Relaxed crystal structures

Ni12Ga3Sn (P4/mmm), relaxed in r2SCAN:
{"group": "P4/mmm", "cell": {"a": 3.59, "c": 14.217}, "sites": [["Ni", "1a", 0, 0, 0], ["Ni", "1b", 0, 0, 0.5], ["Ni", "2g", 0, 0, 0.2446], ["Ni", "4i", 0, 0.5, 0.1222], ["Ni", "4i", 0, 0.5, 0.3657], ["Ga", "1c", 0.5, 0.5, 0], ["Ga", "2h", 0.5, 0.5, 0.244], ["Sn", "1d", 0.5, 0.5, 0.5]]}

Ni2BeSi2 (P-3m1), relaxed in PBEsol:
{"group": "P-3m1", "cell": {"a": 3.76, "c": 4.562}, "sites": [["Be", "1a", 0, 0, 0], ["Ni", "2d", "1/3", "2/3", 0.1556], ["Si", "2d", "1/3", "2/3", 0.6533]]}

FeNi3Be3Si (R3), relaxed in PBEsol:
{"group": "R3", "cell": {"a": 6, "c": 7.282}, "sites": [["Fe", "3a", 0, 0, 0.142], ["Ni", "9b", 0.0737, 0.6459, 0.2732], ["Si", "3a", 0, 0, 0.8408], ["Be", "9b", 0.274, 0.0426, 0.3733]]}

Ni2Be2Si (P3m1), relaxed in PBEsol:
{"group": "P3m1", "cell": {"a": 3.64, "c": 4.548}, "sites": [["Be", "1a", 0, 0, 0], ["Ni", "1b", "1/3", "2/3", 0.1117], ["Si", "1b", "1/3", "2/3", 0.6007], ["Ni", "1c", "2/3", "1/3", 0.8174], ["Be", "1c", "2/3", "1/3", 0.3187]]}

Ni3ZnB2 (P6222), relaxed in r2SCAN:
{"group": "P6_222", "cell": {"a": 4.802, "c": 8.594}, "sites": [["Zn", "3a", 0, 0, 0], ["Ni", "3d", 0.5, 0, 0.5], ["Ni", "6f", 0.5, 0, 0.2119], ["B", "6i", 0.3908, 0.7816, 0]]}

NiBeSi (P-3m1), relaxed in PBEsol:
{"group": "P-3m1", "cell": {"a": 3.89, "c": 4.663}, "sites": [["Be", "1a", 0, 0, 0], ["Be", "1b", 0, 0, 0.5], ["Ni", "2d", "1/3", "2/3", 0.1919], ["Si", "2d", "1/3", "2/3", 0.6934]]}

LiNi2Si2 (P-3m1), relaxed in r2SCAN:
{"group": "P-3m1", "cell": {"a": 3.888, "c": 4.541}, "sites": [["Li", "1a", 0, 0, 0], ["Ni", "2d", "1/3", "2/3", 0.1617], ["Si", "2d", "1/3", "2/3", 0.6568]]}

Ni2BeSi (P63/mmc), relaxed in r2SCAN:
{"group": "P6_3/mmc", "cell": {"a": 3.685, "c": 7.108}, "sites": [["Be", "2a", 0, 0, 0], ["Ni", "4f", "1/3", "2/3", 0.0849], ["Si", "2d", "1/3", "2/3", 0.75]]}

Ni4BeAlSi4 (P-3m1), relaxed in r2SCAN:
{"group": "P-3m1", "cell": {"a": 3.862, "c": 9.195}, "sites": [["Be", "1a", 0, 0, 0], ["Al", "1b", 0, 0, 0.5], ["Ni", "2d", "1/3", "2/3", 0.0772], ["Ni", "2d", "1/3", "2/3", 0.5863], ["Si", "2d", "1/3", "2/3", 0.3216], ["Si", "2d", "1/3", "2/3", 0.831]]}

Ni2BeSi2 (I4/mmm), relaxed in r2SCAN:
{"group": "I4/mmm", "cell": {"a": 3, "c": 12.062}, "sites": [["Be", "2a", 0, 0, 0], ["Ni", "4e", 0, 0, 0.3894], ["Si", "4e", 0, 0, 0.1902]]}
